Relaxed structures from a DFT study of a vacancy of Al paired with O in place of N at the 180° domain wall on (11-20) in wurtzite AlN

They can include metastable forms and reference structures, such as a clean host or a free molecule. Learned potentials proposed many of the starting structures, and made any amorphous part.

The defect with the wall at one place (Al119N119O, charge -2), relaxed in r2SCAN+rVV10:
239
Lattice="9.9454 0 0 0 10.7515 0 -0.0003 2.6871 23.3518" pbc="T T T"
N 2.791 2.97 0.814
Al 4.706 2.984 0.823
N 7.762 2.97 0.813
Al 9.678 2.985 0.82
N 0.304 4.749 0.814
Al 2.219 4.734 0.823
N 5.277 4.749 0.815
Al 7.192 4.735 0.822
N 2.791 8.345 0.817
N 7.762 8.345 0.816
Al 4.706 8.36 0.825
Al 9.677 8.36 0.825
N 0.304 10.124 0.812
Al 2.219 10.11 0.825
N 5.276 10.124 0.816
Al 7.191 10.11 0.824
N 2.798 0.279 2.347
Al 4.689 0.277 2.349
N 7.769 0.279 2.347
Al 9.661 0.279 2.341
N 0.311 2.065 2.34
Al 2.203 2.065 2.345
N 5.284 2.064 2.346
Al 7.175 2.065 2.346
N 2.799 5.655 2.345
Al 4.689 5.654 2.347
N 7.77 5.655 2.346
Al 9.662 5.656 2.344
N 0.311 7.441 2.347
Al 2.203 7.442 2.349
N 5.285 7.44 2.349
Al 7.176 7.442 2.35
N 2.792 2.964 3.89
Al 4.689 2.963 3.906
N 7.763 2.964 3.892
Al 9.662 2.967 3.899
N 0.305 4.758 3.889
Al 2.203 4.756 3.905
N 5.278 4.756 3.894
Al 7.176 4.756 3.906
N 2.791 8.339 3.896
Al 4.689 8.34 3.909
N 7.763 8.339 3.897
Al 9.663 8.342 3.908
N 0.304 10.133 3.881
Al 2.202 10.132 3.911
N 5.277 10.132 3.897
Al 7.174 10.131 3.91
N 0.303 2.069 5.429
N 5.276 2.066 5.444
N 2.791 5.654 5.443
N 7.763 5.652 5.447
N 0.302 7.444 5.444
N 5.278 7.444 5.449
N 2.792 11.026 5.449
N 7.758 11.027 5.449
Al 9.659 11.029 5.444
Al 2.201 2.066 5.455
Al 7.173 2.067 5.457
Al 4.688 5.652 5.458
Al 9.662 5.653 5.455
Al 2.199 7.447 5.463
Al 7.178 7.447 5.466
Al 4.687 11.024 5.465
N 2.792 2.965 6.988
Al 4.686 2.961 7.011
N 7.759 2.96 6.994
Al 9.659 2.956 7
N 0.303 4.748 6.982
Al 2.2 4.754 7.007
N 5.277 4.755 6.995
Al 7.173 4.751 7.01
N 2.788 8.341 7
Al 4.684 8.341 7.014
N 7.764 8.337 7.007
Al 9.667 8.35 7.02
N 0.296 10.139 6.957
Al 2.188 10.136 7.031
N 5.28 10.129 7.003
Al 7.18 10.132 7.027
N 0.312 2.064 8.516
N 5.277 2.064 8.547
Al 9.654 5.647 8.55
N 2.803 5.662 8.538
N 0.3 7.407 8.53
N 5.287 7.44 8.548
Al 2.194 2.047 8.553
Al 7.171 2.056 8.57
N 7.761 5.645 8.553
Al 4.691 5.655 8.565
Al 7.178 7.442 8.581
Al 2.186 7.453 8.576
N 2.802 11.025 8.56
Al 4.683 11.024 8.576
N 7.755 11.029 8.569
Al 9.668 11.014 8.582
N 0.304 10.043 9.952
N 7.771 2.934 10.082
N 2.771 2.982 10.055
Al 4.688 2.979 10.094
Al 9.721 2.974 10.085
Al 2.207 4.742 10.066
N 5.28 4.742 10.077
Al 7.201 4.695 10.089
N 0.306 4.765 10.055
N 2.795 8.345 10.086
N 7.743 8.345 10.106
Al 4.701 8.361 10.085
Al 9.683 8.368 10.085
Al 2.089 10.127 10.148
N 5.32 10.126 10.105
Al 7.212 10.13 10.141
N 2.787 10.966 11.635
Al 8.044 2.006 11.728
Al 2.734 2.054 11.695
N 4.79 2.09 11.704
N 9.873 2.191 11.697
Al 0.403 5.642 11.725
N 2.329 5.635 11.715
N 7.301 5.631 11.718
Al 5.387 5.658 11.721
Al 2.887 7.41 11.712
N 4.809 7.419 11.714
Al 7.879 7.399 11.721
N 9.781 7.4 11.713
Al 4.716 10.998 11.65
O 7.476 11.016 11.719
Al 0.426 2.94 13.236
Al 5.416 2.928 13.208
N 7.31 2.918 13.234
Al 2.922 4.732 13.241
Al 7.903 4.714 13.235
Al 0.41 8.341 13.239
Al 5.4 8.338 13.235
N 7.282 8.334 13.232
Al 7.984 10.105 13.244
N 2.32 2.964 13.278
N 4.816 4.732 13.25
N 9.785 4.754 13.28
N 2.309 8.296 13.254
Al 2.829 10.093 13.261
N 4.782 10.087 13.291
N 9.767 10.02 13.417
Al 7.895 2.048 14.791
Al 2.92 2.053 14.792
N 4.816 2.057 14.797
N 9.782 2.062 14.825
Al 0.434 5.633 14.808
N 2.336 5.631 14.809
Al 5.404 5.635 14.789
N 7.297 5.632 14.795
Al 2.913 7.424 14.793
N 4.813 7.424 14.803
Al 7.899 7.433 14.777
N 9.786 7.395 14.825
Al 0.414 11.007 14.78
N 2.321 11.026 14.819
Al 5.403 11.012 14.772
N 7.29 11.02 14.783
Al 0.431 2.947 16.349
Al 5.403 2.949 16.335
Al 2.919 4.741 16.346
Al 7.892 4.745 16.338
Al 0.42 8.341 16.33
Al 5.402 8.333 16.334
N 7.3 8.332 16.345
Al 2.913 10.126 16.344
Al 7.901 10.127 16.324
N 2.332 2.953 16.364
N 7.298 2.955 16.355
N 4.816 4.742 16.358
N 9.788 4.737 16.372
N 2.326 8.332 16.354
N 4.812 10.123 16.358
N 9.788 10.131 16.402
Al 2.918 2.06 17.9
N 4.815 2.06 17.908
Al 7.889 2.059 17.894
N 9.786 2.062 17.922
Al 0.429 5.647 17.898
N 2.328 5.646 17.909
Al 5.403 5.645 17.893
N 7.3 5.646 17.904
Al 2.913 7.439 17.892
N 4.813 7.436 17.904
Al 7.891 7.44 17.887
N 9.787 7.437 17.91
Al 0.431 11.022 17.913
N 2.331 11.022 17.917
Al 5.403 11.018 17.891
N 7.298 11.02 17.901
Al 5.402 2.958 19.445
Al 2.915 4.751 19.448
Al 7.888 4.751 19.445
Al 0.427 8.337 19.446
Al 5.401 8.335 19.443
Al 7.888 10.127 19.443
Al 0.429 2.962 19.452
N 2.327 2.959 19.463
N 7.299 2.959 19.459
N 4.813 4.752 19.458
N 9.785 4.753 19.464
N 2.326 8.334 19.459
N 7.299 8.334 19.454
Al 2.917 10.126 19.451
N 4.814 10.126 19.461
N 9.785 10.128 19.476
Al 0.428 5.652 21.008
N 2.32 5.652 21.007
Al 5.401 5.651 21.005
N 7.292 5.652 21.005
Al 2.915 7.438 21.006
N 4.806 7.437 21.006
Al 7.888 7.439 21.003
N 9.778 7.437 21.008
Al 0.428 11.027 21.014
N 2.32 11.027 21.011
Al 5.402 11.026 21.006
N 7.292 11.027 21.006
Al 2.915 12.813 21.009
N 4.806 12.812 21.007
Al 7.888 12.813 21.006
N 9.778 12.814 21.012
Al 0.413 2.983 22.531
N 2.328 2.969 22.54
Al 5.384 2.982 22.53
N 7.299 2.968 22.538
Al 2.899 4.733 22.53
N 4.814 4.747 22.538
Al 7.87 4.732 22.529
N 9.786 4.747 22.538
N 2.328 8.344 22.538
N 7.3 8.344 22.536
Al 0.412 8.359 22.53
Al 5.385 8.358 22.529
Al 2.899 10.108 22.533
N 4.814 10.122 22.54
Al 7.871 10.108 22.53
N 9.786 10.122 22.544

The defect with the wall at one place (Al119N119O, charge -2), relaxed in r2SCAN+rVV10:
239
Lattice="9.9454 0 0 0 10.7515 0 -0.0003 2.6871 23.3518" pbc="T T T"
N 2.8 2.969 0.818
Al 4.715 2.983 0.826
N 7.771 2.97 0.816
Al 9.687 2.985 0.824
N 0.313 4.748 0.816
Al 2.229 4.734 0.826
N 5.286 4.748 0.817
Al 7.201 4.735 0.824
N 2.8 8.344 0.82
N 7.77 8.345 0.818
Al 4.716 8.358 0.827
Al 9.686 8.359 0.828
N 0.313 10.123 0.814
Al 2.228 10.109 0.827
N 5.285 10.124 0.817
Al 7.2 10.11 0.825
N 7.779 0.278 2.349
Al 9.671 0.277 2.344
N 0.321 2.064 2.344
Al 2.212 2.063 2.35
N 5.293 2.062 2.349
Al 7.184 2.064 2.348
N 7.78 5.653 2.349
Al 9.671 5.653 2.348
N 0.321 7.439 2.349
N 2.808 0.277 2.35
Al 4.698 0.275 2.352
N 2.808 5.652 2.35
Al 4.698 5.652 2.351
Al 2.212 7.439 2.353
N 5.294 7.438 2.351
Al 7.185 7.44 2.352
N 2.801 2.96 3.897
Al 4.698 2.96 3.911
N 7.773 2.961 3.895
Al 9.672 2.963 3.905
N 0.314 4.755 3.893
Al 2.212 4.752 3.911
N 5.287 4.753 3.898
Al 7.185 4.753 3.909
N 2.801 8.335 3.901
Al 4.698 8.336 3.913
N 7.773 8.336 3.9
Al 9.673 8.339 3.912
N 0.314 10.13 3.883
Al 2.211 10.128 3.913
N 5.287 10.128 3.898
Al 7.184 10.128 3.911
N 0.314 2.064 5.436
N 5.285 2.062 5.449
N 7.772 5.648 5.45
N 0.312 7.439 5.448
N 7.769 11.025 5.449
Al 9.669 11.025 5.447
Al 2.211 2.06 5.463
Al 7.183 2.063 5.458
N 2.8 5.648 5.451
Al 4.697 5.647 5.464
Al 9.672 5.649 5.46
Al 2.208 7.442 5.468
N 5.287 7.439 5.453
Al 7.187 7.443 5.468
N 2.802 11.021 5.451
Al 4.697 11.019 5.467
Al 9.673 2.947 7.012
N 2.8 2.958 6.999
Al 4.693 2.954 7.019
N 7.771 2.956 6.995
N 0.311 4.739 6.985
Al 2.208 4.747 7.019
N 5.285 4.747 7.001
Al 7.182 4.746 7.013
N 2.798 8.333 7.008
Al 4.696 8.334 7.023
N 7.776 8.335 7.008
Al 9.681 8.344 7.029
N 0.305 10.134 6.96
Al 2.197 10.129 7.031
N 5.294 10.122 7.001
Al 7.192 10.128 7.025
N 0.317 2.062 8.536
N 0.307 7.398 8.536
Al 2.211 2.048 8.571
N 5.285 2.06 8.553
Al 7.18 2.057 8.56
N 2.802 5.638 8.558
Al 4.695 5.641 8.569
N 7.764 5.635 8.554
Al 9.667 5.634 8.552
Al 2.198 7.437 8.578
N 5.293 7.432 8.556
Al 7.192 7.434 8.572
N 2.818 11.02 8.552
Al 4.699 11.014 8.573
N 7.768 11.026 8.569
Al 9.686 11.006 8.591
N 0.344 10.022 9.946
N 2.802 2.94 10.116
Al 4.69 2.94 10.136
N 7.772 2.945 10.09
Al 9.674 2.931 10.132
Al 2.196 4.718 10.12
N 5.291 4.736 10.107
Al 7.183 4.727 10.118
N 0.311 4.75 10.077
N 2.823 8.324 10.114
Al 4.699 8.338 10.124
N 7.779 8.326 10.119
Al 9.689 8.353 10.121
Al 2.131 10.12 10.131
N 5.32 10.113 10.104
Al 7.219 10.11 10.124
Al 2.071 1.988 11.627
N 5.347 2.044 11.63
Al 7.3 2.028 11.648
N 2.796 5.635 11.64
N 7.773 5.634 11.64
Al 9.699 5.641 11.631
Al 4.707 5.659 11.634
N 0.314 7.401 11.641
Al 2.22 7.405 11.632
N 5.292 7.416 11.642
Al 7.209 7.404 11.642
N 2.815 11.036 11.616
Al 4.712 11.048 11.631
N 0.239 2.182 11.662
O 7.528 10.985 11.685
Al 2.844 10.115 13.243
Al 8.027 10.121 13.218
N 2.329 2.946 13.282
Al 0.39 2.972 13.264
Al 5.403 2.962 13.255
N 7.322 2.958 13.281
Al 2.896 4.697 13.268
N 4.822 4.729 13.269
Al 7.891 4.726 13.28
N 9.789 4.76 13.3
N 2.344 8.321 13.265
Al 0.417 8.357 13.274
Al 5.396 8.374 13.262
N 7.31 8.365 13.251
N 4.783 10.115 13.27
N 9.804 10.039 13.408
Al 7.909 2.05 14.797
Al 2.921 2.053 14.784
N 4.819 2.057 14.802
N 9.786 2.066 14.838
Al 0.444 5.643 14.804
N 2.338 5.642 14.808
Al 5.407 5.648 14.782
N 7.295 5.657 14.803
Al 2.925 7.434 14.781
N 4.819 7.435 14.8
N 9.792 7.403 14.826
Al 7.909 7.452 14.769
Al 0.431 11.017 14.784
N 2.332 11.028 14.818
Al 5.415 11.017 14.764
N 7.303 11.026 14.767
Al 5.409 2.956 16.338
Al 2.925 4.747 16.346
Al 7.897 4.754 16.342
Al 0.431 8.348 16.334
Al 5.413 8.338 16.336
N 7.31 8.339 16.346
Al 2.923 10.129 16.339
Al 7.908 10.134 16.316
Al 0.441 2.956 16.355
N 2.34 2.958 16.365
N 7.304 2.963 16.359
N 9.794 4.746 16.372
N 4.822 4.751 16.355
N 2.336 8.334 16.352
N 4.825 10.128 16.351
N 9.797 10.136 16.4
Al 2.925 2.064 17.899
N 4.822 2.064 17.908
Al 7.897 2.066 17.895
N 9.795 2.067 17.924
N 2.336 5.65 17.909
Al 5.41 5.649 17.893
Al 0.436 5.652 17.899
N 7.308 5.653 17.906
Al 2.921 7.444 17.892
N 4.822 7.441 17.904
Al 7.899 7.447 17.887
N 9.796 7.443 17.911
Al 0.439 11.027 17.912
N 2.34 11.025 17.915
Al 5.411 11.023 17.888
N 7.307 11.026 17.898
Al 5.41 2.962 19.447
Al 2.923 4.754 19.449
Al 7.896 4.755 19.446
Al 0.436 8.341 19.448
Al 5.41 8.338 19.444
Al 7.896 10.131 19.44
Al 0.437 2.965 19.455
N 2.336 2.962 19.465
N 7.307 2.962 19.461
N 4.821 4.755 19.459
N 9.793 4.757 19.465
N 2.335 8.337 19.46
N 7.308 8.338 19.455
Al 2.925 10.129 19.45
N 4.823 10.13 19.459
N 9.793 10.131 19.475
Al 0.437 5.654 21.01
N 2.329 5.654 21.009
Al 5.41 5.652 21.006
N 7.3 5.654 21.007
Al 2.923 7.44 21.007
N 4.815 7.439 21.006
Al 7.896 7.441 21.004
N 9.787 7.44 21.009
Al 0.437 11.029 21.015
N 2.329 11.029 21.012
Al 5.41 11.027 21.006
N 7.301 11.029 21.006
Al 2.924 12.815 21.01
N 4.815 12.814 21.008
Al 7.896 12.816 21.008
N 9.787 12.816 21.013
Al 0.421 2.984 22.534
N 2.337 2.969 22.542
Al 5.393 2.983 22.532
N 7.308 2.969 22.54
Al 2.907 4.734 22.533
N 4.823 4.748 22.539
Al 7.879 4.734 22.531
N 9.795 4.748 22.54
N 2.337 8.344 22.541
N 7.308 8.345 22.538
Al 0.421 8.359 22.532
Al 5.393 8.358 22.531
Al 2.908 10.109 22.534
N 4.823 10.123 22.541
Al 7.88 10.11 22.531
N 9.795 10.123 22.545

The defect with the wall at one place (Al119N119O, charge -2), relaxed in r2SCAN+rVV10:
239
Lattice="9.9454 0 0 0 10.7515 0 -0.0003 2.6871 23.3518" pbc="T T T"
N 2.8 2.97 0.817
Al 4.714 2.983 0.825
N 7.771 2.97 0.816
Al 9.687 2.985 0.824
N 0.313 4.748 0.816
Al 2.228 4.734 0.825
N 5.285 4.748 0.817
Al 7.2 4.735 0.824
N 2.8 8.345 0.819
N 7.771 8.346 0.819
Al 4.715 8.358 0.827
Al 9.687 8.36 0.828
N 0.313 10.123 0.813
Al 2.228 10.11 0.826
N 5.285 10.123 0.817
Al 7.199 10.11 0.825
N 2.809 0.277 2.348
N 7.781 0.278 2.347
Al 9.672 0.277 2.343
N 0.323 2.064 2.343
Al 2.214 2.063 2.349
N 5.295 2.062 2.347
Al 7.186 2.064 2.348
N 2.809 5.653 2.349
N 7.781 5.654 2.348
Al 9.673 5.654 2.348
N 0.323 7.439 2.348
N 5.295 7.438 2.35
Al 4.699 0.276 2.351
Al 4.7 5.652 2.35
Al 2.213 7.44 2.352
Al 7.186 7.44 2.352
N 2.805 2.96 3.895
Al 4.702 2.96 3.909
N 7.777 2.962 3.893
Al 9.676 2.964 3.904
N 0.318 4.755 3.891
Al 2.216 4.753 3.91
N 5.291 4.753 3.897
Al 7.189 4.753 3.908
N 2.804 8.335 3.899
Al 4.702 8.336 3.912
N 7.777 8.336 3.898
Al 9.676 8.339 3.91
N 0.318 10.13 3.881
Al 2.215 10.129 3.911
N 5.29 10.128 3.896
Al 7.188 10.128 3.909
N 0.32 2.065 5.434
N 5.292 2.062 5.446
N 2.805 5.649 5.449
N 7.777 5.648 5.448
N 0.318 7.439 5.445
N 2.808 11.022 5.449
N 7.775 11.025 5.444
Al 9.676 11.025 5.445
Al 2.217 2.061 5.461
Al 7.19 2.063 5.457
Al 4.702 5.647 5.462
Al 9.678 5.649 5.459
Al 2.214 7.442 5.467
N 5.293 7.439 5.451
Al 7.193 7.442 5.466
Al 4.703 11.02 5.465
Al 9.683 2.948 7.01
N 2.809 2.958 6.996
Al 4.702 2.954 7.016
N 7.781 2.957 6.993
N 0.32 4.739 6.984
Al 2.216 4.747 7.016
N 5.293 4.747 6.998
Al 7.189 4.746 7.011
N 2.805 8.334 7.006
Al 4.702 8.335 7.019
N 7.783 8.334 7.005
Al 9.688 8.344 7.026
N 0.315 10.134 6.956
Al 2.205 10.13 7.029
N 5.302 10.122 6.998
Al 7.2 10.127 7.018
N 0.327 2.061 8.534
N 5.306 2.059 8.547
N 0.313 7.397 8.532
N 2.831 11.025 8.549
Al 2.221 2.052 8.571
Al 7.2 2.056 8.559
N 2.811 5.641 8.554
Al 4.704 5.642 8.568
N 7.774 5.636 8.551
Al 9.676 5.633 8.552
Al 2.204 7.439 8.578
N 5.302 7.431 8.551
Al 7.2 7.434 8.571
Al 4.711 11.015 8.572
N 7.781 11.024 8.559
Al 9.7 11.004 8.589
N 0.365 10.017 9.938
N 2.828 2.948 10.1
Al 4.708 2.945 10.115
N 7.781 2.937 10.102
Al 9.701 2.925 10.137
Al 2.206 4.725 10.112
N 5.3 4.744 10.107
Al 7.199 4.729 10.111
N 0.314 4.757 10.08
N 2.827 8.318 10.112
Al 4.707 8.334 10.113
N 7.78 8.322 10.121
Al 9.699 8.349 10.114
Al 2.155 10.125 10.123
N 5.319 10.116 10.103
Al 7.228 10.115 10.109
Al 2.149 2.03 11.667
Al 7.225 2.045 11.66
N 5.323 2.052 11.655
N 0.359 2.215 11.658
N 2.805 5.634 11.661
Al 4.694 5.639 11.664
N 7.787 5.627 11.658
Al 9.686 5.623 11.663
N 0.326 7.405 11.661
Al 2.213 7.433 11.663
N 5.301 7.42 11.658
Al 7.19 7.414 11.664
N 2.823 11.013 11.662
Al 4.703 11.013 11.669
O 7.561 11.015 11.65
N 7.765 2.938 13.201
Al 9.705 2.943 13.164
N 2.823 2.964 13.194
Al 4.721 2.968 13.172
N 0.291 4.748 13.227
Al 2.203 4.706 13.179
N 5.296 4.735 13.189
Al 7.212 4.708 13.184
N 2.813 8.35 13.179
N 7.761 8.319 13.185
Al 4.718 8.367 13.174
Al 9.691 8.361 13.179
Al 2.103 10.107 13.153
N 5.339 10.108 13.188
Al 7.286 10.104 13.188
N 0.279 10.036 13.349
Al 2.909 2.041 14.814
Al 7.894 2.04 14.831
N 4.833 2.051 14.826
N 7.296 5.642 14.829
Al 0.411 5.663 14.834
N 2.332 5.656 14.825
Al 5.385 5.663 14.813
Al 2.894 7.427 14.801
N 4.815 7.427 14.822
Al 7.875 7.407 14.817
N 9.765 7.4 14.846
Al 0.405 11.031 14.826
N 2.342 11.047 14.829
Al 5.398 11.034 14.804
N 7.316 11.031 14.829
N 9.789 2.061 14.853
Al 0.437 2.959 16.349
Al 5.406 2.959 16.338
Al 7.894 4.746 16.345
Al 2.918 4.752 16.338
Al 5.401 8.338 16.334
Al 0.425 8.351 16.32
Al 2.914 10.134 16.324
Al 7.899 10.124 16.347
N 2.329 2.969 16.363
N 7.295 2.963 16.368
N 4.809 4.747 16.358
N 9.782 4.742 16.378
N 2.32 8.343 16.35
N 7.29 8.338 16.356
N 4.812 10.123 16.356
N 9.775 10.13 16.406
Al 2.917 2.065 17.898
N 4.814 2.066 17.91
Al 7.892 2.063 17.904
N 9.789 2.067 17.923
Al 0.43 5.654 17.902
N 2.329 5.652 17.909
Al 5.401 5.65 17.896
N 7.299 5.65 17.91
Al 2.911 7.446 17.89
N 4.811 7.442 17.906
Al 7.893 7.443 17.895
N 9.789 7.445 17.909
Al 0.434 11.027 17.915
N 2.333 11.025 17.913
Al 5.399 11.023 17.895
N 7.295 11.025 17.913
Al 5.403 2.962 19.448
Al 2.917 4.755 19.448
Al 7.89 4.755 19.449
Al 0.429 8.34 19.447
Al 5.402 8.337 19.445
Al 2.917 10.13 19.449
Al 0.432 2.965 19.454
N 2.33 2.963 19.463
N 7.301 2.962 19.464
N 4.815 4.755 19.46
N 9.787 4.757 19.466
N 2.328 8.338 19.459
N 7.301 8.337 19.459
N 4.815 10.129 19.462
Al 7.89 10.13 19.45
N 9.787 10.131 19.477
Al 0.433 5.655 21.01
N 2.324 5.654 21.009
Al 5.405 5.652 21.007
N 7.296 5.654 21.009
Al 2.919 7.441 21.006
N 4.81 7.439 21.008
Al 7.892 7.441 21.007
N 9.783 7.44 21.01
Al 0.433 11.029 21.016
N 2.325 11.03 21.012
Al 5.405 11.027 21.009
N 7.296 11.03 21.012
Al 2.92 12.816 21.009
N 4.81 12.814 21.009
Al 7.892 12.816 21.011
N 9.783 12.816 21.014
Al 0.419 2.984 22.533
N 2.335 2.97 22.541
Al 5.39 2.982 22.533
N 7.305 2.97 22.541
Al 2.905 4.734 22.532
N 4.82 4.747 22.54
Al 7.877 4.734 22.532
N 9.792 4.748 22.54
N 2.334 8.345 22.54
N 7.305 8.345 22.54
Al 0.418 8.359 22.532
Al 5.39 8.358 22.532
Al 2.905 10.109 22.534
N 4.82 10.122 22.541
Al 7.877 10.11 22.534
N 9.792 10.123 22.545

The defect with the wall at one place (Al119N119O, charge -2), relaxed in r2SCAN+rVV10:
239
Lattice="9.9454 0 0 0 10.7515 0 -0.0003 2.6871 23.3518" pbc="T T T"
N 2.797 2.971 0.816
Al 4.712 2.983 0.825
N 7.769 2.971 0.816
Al 9.685 2.985 0.823
N 0.311 4.749 0.815
Al 2.226 4.735 0.824
N 5.283 4.747 0.817
Al 7.198 4.735 0.824
N 2.797 8.346 0.818
N 7.769 8.346 0.819
Al 4.712 8.358 0.827
Al 9.685 8.36 0.827
N 0.311 10.123 0.813
Al 2.226 10.11 0.826
N 5.282 10.123 0.817
Al 7.197 10.11 0.825
N 2.808 0.278 2.348
N 7.78 0.279 2.347
Al 9.671 0.278 2.343
N 0.322 2.064 2.343
Al 2.213 2.064 2.349
N 5.294 2.063 2.347
Al 7.185 2.065 2.348
N 2.808 5.654 2.348
Al 4.699 5.652 2.35
N 7.78 5.655 2.347
Al 9.672 5.654 2.347
N 0.321 7.439 2.348
N 5.294 7.438 2.35
Al 4.698 0.276 2.351
Al 2.212 7.441 2.352
Al 7.185 7.441 2.352
N 2.805 2.961 3.895
Al 4.702 2.961 3.909
N 7.777 2.963 3.893
Al 9.676 2.965 3.904
N 0.318 4.756 3.891
Al 2.216 4.753 3.909
N 5.291 4.754 3.897
Al 7.189 4.754 3.908
N 2.805 8.336 3.899
Al 4.702 8.337 3.912
N 7.777 8.337 3.898
Al 9.677 8.34 3.91
N 0.318 10.131 3.881
Al 2.215 10.129 3.912
N 5.291 10.129 3.896
Al 7.188 10.129 3.909
N 0.321 2.066 5.434
N 5.294 2.063 5.447
N 2.807 5.65 5.449
N 7.779 5.649 5.448
N 0.319 7.441 5.445
N 2.809 11.022 5.449
N 7.777 11.027 5.445
Al 9.677 11.026 5.446
Al 2.219 2.062 5.461
Al 7.191 2.065 5.457
Al 4.704 5.648 5.462
Al 9.679 5.65 5.458
Al 2.216 7.443 5.467
N 5.294 7.44 5.451
Al 7.194 7.444 5.466
Al 4.705 11.021 5.465
N 2.812 2.959 6.996
Al 4.705 2.955 7.016
N 7.783 2.958 6.994
Al 9.685 2.95 7.01
N 0.322 4.741 6.984
Al 2.219 4.749 7.016
N 5.295 4.748 6.998
Al 7.192 4.748 7.011
N 2.808 8.335 7.006
Al 4.705 8.336 7.02
N 7.785 8.335 7.006
Al 9.691 8.345 7.026
N 0.317 10.136 6.957
Al 2.208 10.131 7.03
N 5.304 10.123 6.999
Al 7.203 10.129 7.02
N 0.331 2.063 8.534
N 5.309 2.06 8.549
N 0.318 7.401 8.533
Al 2.224 2.052 8.57
Al 7.203 2.057 8.559
N 2.815 5.642 8.554
Al 4.708 5.643 8.568
N 7.778 5.637 8.551
Al 9.68 5.636 8.552
Al 2.209 7.44 8.579
N 5.306 7.432 8.552
Al 7.204 7.436 8.571
N 2.833 11.025 8.552
Al 4.713 11.016 8.571
N 7.785 11.026 8.561
Al 9.704 11.006 8.589
N 0.365 10.022 9.943
N 2.833 2.949 10.099
Al 4.713 2.946 10.118
N 7.786 2.938 10.102
Al 9.706 2.927 10.137
Al 2.211 4.726 10.114
N 5.307 4.743 10.106
Al 7.206 4.731 10.113
N 0.319 4.758 10.078
N 2.833 8.32 10.114
Al 4.714 8.334 10.117
N 7.786 8.325 10.12
Al 9.706 8.352 10.118
Al 2.156 10.127 10.131
N 5.326 10.115 10.101
Al 7.235 10.117 10.113
Al 2.155 2.032 11.659
N 5.323 2.061 11.661
Al 7.232 2.052 11.66
N 0.362 2.227 11.662
N 2.81 5.628 11.661
Al 4.705 5.637 11.658
N 7.79 5.625 11.662
Al 9.699 5.622 11.659
N 0.329 7.409 11.662
Al 2.222 7.433 11.659
N 5.309 7.424 11.661
Al 7.206 7.418 11.659
N 2.833 11.013 11.662
Al 4.714 11.015 11.658
O 7.54 11.011 11.664
Al 4.705 2.948 13.207
N 7.787 2.942 13.217
Al 9.699 2.929 13.186
N 2.831 2.955 13.222
Al 2.205 4.726 13.211
N 5.307 4.739 13.211
Al 7.198 4.728 13.212
N 0.32 4.753 13.242
N 2.833 8.323 13.207
Al 4.707 8.334 13.209
N 7.788 8.328 13.201
Al 9.7 8.351 13.212
Al 2.158 10.125 13.2
N 5.325 10.11 13.217
Al 7.223 10.111 13.214
N 0.376 10.011 13.395
Al 2.222 2.034 14.724
Al 7.211 2.038 14.737
N 5.302 2.052 14.747
Al 9.681 5.65 14.743
N 2.805 5.654 14.742
Al 4.715 5.664 14.725
Al 2.207 7.42 14.716
N 5.297 7.423 14.745
Al 7.212 7.414 14.726
N 2.832 11.042 14.741
Al 4.724 11.039 14.722
N 7.768 11.029 14.74
Al 9.703 11.023 14.709
N 0.308 2.053 14.767
N 7.761 5.641 14.752
N 0.297 7.39 14.769
Al 0.413 2.972 16.375
N 2.329 2.97 16.382
Al 5.385 2.974 16.368
N 7.299 2.964 16.387
Al 2.899 4.731 16.365
N 4.816 4.741 16.378
Al 7.868 4.726 16.379
N 9.776 4.731 16.396
N 7.302 8.344 16.376
Al 0.403 8.372 16.351
N 2.323 8.351 16.37
Al 5.389 8.354 16.365
Al 2.898 10.114 16.353
N 4.819 10.115 16.381
Al 7.875 10.113 16.371
N 9.764 10.129 16.419
Al 2.912 2.063 17.892
N 4.803 2.06 17.912
Al 7.888 2.06 17.9
N 9.777 2.062 17.924
Al 0.426 5.654 17.892
N 2.319 5.654 17.907
Al 5.397 5.651 17.892
N 7.288 5.655 17.913
Al 2.907 7.445 17.883
N 4.802 7.437 17.907
Al 7.891 7.441 17.891
N 9.779 7.439 17.909
Al 0.425 11.027 17.904
N 2.319 11.028 17.91
Al 5.396 11.024 17.893
N 7.284 11.03 17.915
Al 5.397 2.962 19.45
Al 2.911 4.754 19.447
Al 0.425 8.34 19.447
Al 5.397 8.338 19.446
Al 2.91 10.129 19.448
Al 0.426 2.965 19.454
N 2.324 2.962 19.462
N 7.295 2.962 19.464
N 4.809 4.755 19.46
Al 7.885 4.754 19.451
N 9.783 4.758 19.463
N 2.323 8.336 19.457
N 7.295 8.336 19.458
N 4.808 10.13 19.462
Al 7.885 10.129 19.45
N 9.782 10.131 19.474
Al 0.428 5.654 21.008
N 2.32 5.654 21.008
Al 5.4 5.652 21.006
N 7.291 5.655 21.009
Al 2.914 7.441 21.005
N 4.806 7.438 21.007
Al 7.887 7.441 21.006
N 9.778 7.439 21.009
Al 0.428 11.029 21.013
N 2.32 11.03 21.01
Al 5.4 11.027 21.008
N 7.291 11.03 21.011
Al 2.915 12.816 21.008
N 4.806 12.814 21.009
Al 7.887 12.816 21.01
N 9.778 12.816 21.012
Al 0.416 2.984 22.532
N 2.331 2.97 22.541
Al 5.387 2.982 22.533
N 7.302 2.97 22.541
Al 2.901 4.735 22.531
N 4.817 4.747 22.539
Al 7.873 4.734 22.532
N 9.789 4.748 22.539
N 2.331 8.345 22.539
N 7.302 8.346 22.539
Al 0.415 8.359 22.531
Al 5.387 8.358 22.531
Al 2.902 10.11 22.533
N 4.816 10.122 22.541
Al 7.874 10.11 22.534
N 9.789 10.123 22.544
